Relaxed structures from a DFT study of a single Cu adatom on Cu(111) with Ti in a quarter of its top layer

They can include metastable forms and reference structures, such as a clean host or a free molecule. Learned potentials proposed many of the starting structures, and made any amorphous part.

A clean slab (Cu60Ti4), relaxed in r2SCAN+rVV10 with the first 32 atoms held:
64
Lattice="10.0709 0 0 5.0354 8.7217 0 0 0 21.7" pbc="T T F"
Cu 1.259 0.727 2
Cu 3.777 0.727 2
Cu 6.294 0.727 2
Cu 8.812 0.727 2
Cu 2.518 2.907 2
Cu 5.035 2.907 2
Cu 7.553 2.907 2
Cu 10.071 2.907 2
Cu 3.777 5.088 2
Cu 6.294 5.088 2
Cu 8.812 5.088 2
Cu 11.33 5.088 2
Cu 5.035 7.268 2
Cu 7.553 7.268 2
Cu 10.071 7.268 2
Cu 12.589 7.268 2
Cu 2.518 1.454 4.056
Cu 5.035 1.454 4.056
Cu 7.553 1.454 4.056
Cu 10.071 1.454 4.056
Cu 3.777 3.634 4.056
Cu 6.294 3.634 4.056
Cu 8.812 3.634 4.056
Cu 11.33 3.634 4.056
Cu 5.035 5.814 4.056
Cu 7.553 5.814 4.056
Cu 10.071 5.814 4.056
Cu 12.589 5.814 4.056
Cu 6.294 7.995 4.056
Cu 8.812 7.995 4.056
Cu 11.33 7.995 4.056
Cu 13.848 7.995 4.056
Cu 0.011 0.006 6.112
Cu 2.507 0.006 6.112
Cu 5.046 0.006 6.112
Cu 7.542 0.006 6.112
Cu 1.259 2.168 6.112
Cu 3.777 2.18 6.087
Cu 6.294 2.168 6.112
Cu 8.812 2.18 6.087
Cu 2.529 4.367 6.112
Cu 5.024 4.367 6.112
Cu 7.564 4.367 6.112
Cu 10.06 4.367 6.112
Cu 3.777 6.529 6.112
Cu 6.294 6.541 6.087
Cu 8.812 6.529 6.112
Cu 11.33 6.541 6.087
Cu 3.777 0.73 8.14
Cu 8.812 0.73 8.14
Cu 2.52 2.906 8.14
Cu 5.033 2.906 8.14
Cu 7.556 2.906 8.14
Cu 10.068 2.906 8.14
Cu 6.294 5.091 8.14
Cu 11.33 5.091 8.14
Cu 5.038 7.266 8.14
Cu 7.551 7.266 8.14
Cu 10.073 7.266 8.14
Cu 12.586 7.266 8.14
Ti 1.259 0.727 8.405
Ti 6.294 0.727 8.405
Ti 3.777 5.088 8.405
Ti 8.812 5.088 8.405

A clean slab (Cu60Ti4), relaxed in PBEsol with the first 32 atoms held:
64
Lattice="10.08 0 0 5.04 8.7295 0 0 0 21.7195" pbc="T T F"
Cu 1.26 0.727 2.002
Cu 3.78 0.727 2.002
Cu 6.3 0.727 2.002
Cu 8.82 0.727 2.002
Cu 2.52 2.91 2.002
Cu 5.04 2.91 2.002
Cu 7.56 2.91 2.002
Cu 10.08 2.91 2.002
Cu 3.78 5.092 2.002
Cu 6.3 5.092 2.002
Cu 8.82 5.092 2.002
Cu 11.34 5.092 2.002
Cu 5.04 7.275 2.002
Cu 7.56 7.275 2.002
Cu 10.08 7.275 2.002
Cu 12.6 7.275 2.002
Cu 2.52 1.455 4.059
Cu 5.04 1.455 4.059
Cu 7.56 1.455 4.059
Cu 10.08 1.455 4.059
Cu 3.78 3.637 4.059
Cu 6.3 3.637 4.059
Cu 8.82 3.637 4.059
Cu 11.34 3.637 4.059
Cu 5.04 5.82 4.059
Cu 7.56 5.82 4.059
Cu 10.08 5.82 4.059
Cu 12.6 5.82 4.059
Cu 6.3 8.002 4.059
Cu 8.82 8.002 4.059
Cu 11.34 8.002 4.059
Cu 13.86 8.002 4.059
Cu 0.01 0.006 6.115
Cu 2.51 0.006 6.115
Cu 5.05 0.006 6.115
Cu 7.55 0.006 6.115
Cu 1.26 2.171 6.115
Cu 3.78 2.182 6.095
Cu 6.3 2.171 6.115
Cu 8.82 2.182 6.095
Cu 2.53 4.37 6.115
Cu 5.03 4.37 6.115
Cu 7.57 4.37 6.115
Cu 10.07 4.37 6.115
Cu 3.78 6.536 6.115
Cu 6.3 6.547 6.095
Cu 8.82 6.536 6.115
Cu 11.34 6.547 6.095
Cu 3.78 0.729 8.149
Cu 8.82 0.729 8.149
Cu 2.522 2.909 8.149
Cu 5.038 2.909 8.149
Cu 7.562 2.909 8.149
Cu 10.078 2.909 8.149
Cu 6.3 5.094 8.149
Cu 11.34 5.094 8.149
Cu 5.042 7.274 8.149
Cu 7.558 7.274 8.149
Cu 10.082 7.274 8.149
Cu 12.598 7.274 8.149
Ti 1.26 0.727 8.376
Ti 6.3 0.727 8.376
Ti 3.78 5.092 8.376
Ti 8.82 5.092 8.376

A clean slab (Cu60Ti4), relaxed in RPBE with the first 32 atoms held:
64
Lattice="10.3891 0 0 5.1946 8.9972 0 0 0 22.3857" pbc="T T F"
Cu 1.299 0.75 2.063
Cu 3.896 0.75 2.063
Cu 6.493 0.75 2.063
Cu 9.091 0.75 2.063
Cu 2.597 2.999 2.063
Cu 5.194 2.999 2.063
Cu 7.792 2.999 2.063
Cu 10.389 2.999 2.063
Cu 3.896 5.248 2.063
Cu 6.493 5.248 2.063
Cu 9.091 5.248 2.063
Cu 11.688 5.248 2.063
Cu 5.195 7.498 2.063
Cu 7.792 7.498 2.063
Cu 10.389 7.498 2.063
Cu 12.986 7.498 2.063
Cu 2.597 1.5 4.184
Cu 5.195 1.5 4.184
Cu 7.792 1.5 4.184
Cu 10.389 1.5 4.184
Cu 3.896 3.749 4.184
Cu 6.493 3.749 4.184
Cu 9.091 3.749 4.184
Cu 11.688 3.749 4.184
Cu 5.195 5.998 4.184
Cu 7.792 5.998 4.184
Cu 10.389 5.998 4.184
Cu 12.986 5.998 4.184
Cu 6.493 8.248 4.184
Cu 9.091 8.248 4.184
Cu 11.688 8.248 4.184
Cu 14.285 8.248 4.184
Cu 0.01 0.006 6.295
Cu 2.587 0.006 6.295
Cu 5.205 0.006 6.295
Cu 7.782 0.006 6.295
Cu 1.299 2.238 6.295
Cu 3.896 2.249 6.284
Cu 6.493 2.238 6.295
Cu 9.091 2.249 6.284
Cu 2.607 4.504 6.295
Cu 5.185 4.504 6.295
Cu 7.802 4.504 6.295
Cu 10.379 4.504 6.295
Cu 3.896 6.736 6.295
Cu 6.493 6.748 6.284
Cu 9.091 6.736 6.295
Cu 11.688 6.748 6.284
Cu 3.896 0.75 8.402
Cu 9.091 0.75 8.402
Cu 2.597 2.999 8.402
Cu 5.195 2.999 8.402
Cu 7.792 2.999 8.402
Cu 10.389 2.999 8.402
Cu 6.493 5.248 8.402
Cu 11.688 5.248 8.402
Cu 5.194 7.498 8.402
Cu 7.792 7.498 8.402
Cu 10.389 7.498 8.402
Cu 12.986 7.498 8.402
Ti 1.299 0.75 8.571
Ti 6.493 0.75 8.571
Ti 3.896 5.248 8.571
Ti 9.091 5.248 8.571
